Relaxed structures: Fm-3m PbTe(100) on P-4m2 HgCdTe2(001) [zincblende (100)]

2 cells of PbTe(100) on 2 of HgCdTe2(001), with [010] along [110]; the film is strained by +0.2% and +0.2% in the plane and +0.2% along its normal. The learned potential PET-MAD placed the film on the substrate, for up to three pairs of terminations. DFT then relaxed up to 6 Å on each side of the interface, with the rest of the substrate held and the rest of the film rigid, and the same atoms of each slab alone.

The interface (8 Cd, 8 Hg, 14 Pb and 30 Te atoms), relaxed in r2SCAN+rVV10:
60
Lattice="4.6089 4.6089 0 -4.6089 4.6089 0 0 0 60.48" pbc="T T F"
Hg 0.001 0.001 7.272
Te -0.002 2.632 7.39
Te 0.002 6.585 7.38
Cd -2.3 6.905 9.081
Cd 2.303 6.905 9.083
Te -2.317 4.601 10.715
Te 2.315 4.601 10.716
Hg 0 0 12.363
Hg 0 4.609 12.363
Te 0 2.304 14.008
Te 0 6.913 14.008
Cd -2.305 2.304 15.64
Cd 2.305 2.304 15.64
Te -2.304 4.609 17.272
Te 2.304 4.609 17.272
Hg 0 0 18.918
Hg 0 4.609 18.918
Te 0 2.304 20.564
Te 0 6.913 20.564
Cd -2.305 2.304 22.195
Cd 2.305 2.304 22.195
Te -2.304 4.609 23.827
Te 2.304 4.609 23.827
Hg 0 0 25.473
Hg 0 4.609 25.473
Te 0.005 2.318 27.117
Te 0.005 6.897 27.117
Cd -2.299 2.298 28.746
Cd -2.298 6.906 28.746
Te -2.63 4.602 30.405
Te 2.644 4.602 30.404
Hg 0.008 4.597 30.903
Te 0.011 2.379 33.581
Te 0.01 6.82 33.582
Pb -2.421 4.598 33.755
Pb 2.444 4.598 33.753
Pb 0.013 2.362 36.801
Pb 0.013 6.833 36.801
Te -2.321 4.598 36.895
Te 2.346 4.598 36.895
Te 0.014 2.294 40.14
Pb -2.291 4.598 40.14
Pb 2.318 4.598 40.14
Te 0.014 6.903 40.14
Pb 0.014 2.294 43.401
Te -2.291 4.598 43.401
Te 2.318 4.598 43.401
Pb 0.014 6.903 43.401
Te 0.014 2.294 46.663
Pb -2.291 4.598 46.663
Pb 2.318 4.598 46.663
Te 0.014 6.903 46.663
Te -2.291 4.594 49.954
Te 2.318 4.594 49.954
Pb 0.017 2.295 50.053
Pb 0.017 6.904 50.053
Pb -2.296 4.609 53.026
Pb 2.313 4.609 53.026
Te 0.009 2.296 53.174
Te 0.009 6.904 53.174

The strained slab of Fm-3m PbTe(100) alone (14 Pb and 14 Te atoms), relaxed in r2SCAN+rVV10:
28
Lattice="4.6089 4.6089 0 -4.6089 4.6089 0 0 0 33.6" pbc="T T F"
Te 0.015 2.284 7.029
Te 0.015 6.892 7.029
Pb -2.292 4.592 7.177
Pb 2.317 4.592 7.177
Pb 0.021 2.283 10.154
Te -2.286 4.583 10.249
Te 2.323 4.583 10.249
Pb 0.021 6.892 10.154
Te 0.018 2.281 13.538
Pb -2.286 4.585 13.538
Pb 2.323 4.585 13.538
Te 0.018 6.89 13.538
Pb 0.018 2.281 16.799
Te -2.286 4.585 16.799
Te 2.323 4.585 16.799
Pb 0.018 6.89 16.799
Te 0.018 2.281 20.06
Pb -2.286 4.585 20.06
Pb 2.323 4.585 20.06
Te 0.018 6.89 20.06
Te -2.287 4.581 23.352
Te 2.322 4.581 23.352
Pb 0.021 2.282 23.45
Pb 0.021 6.891 23.45
Pb -2.291 4.596 26.423
Pb 2.317 4.596 26.423
Te 0.014 2.283 26.571
Te 0.014 6.892 26.571
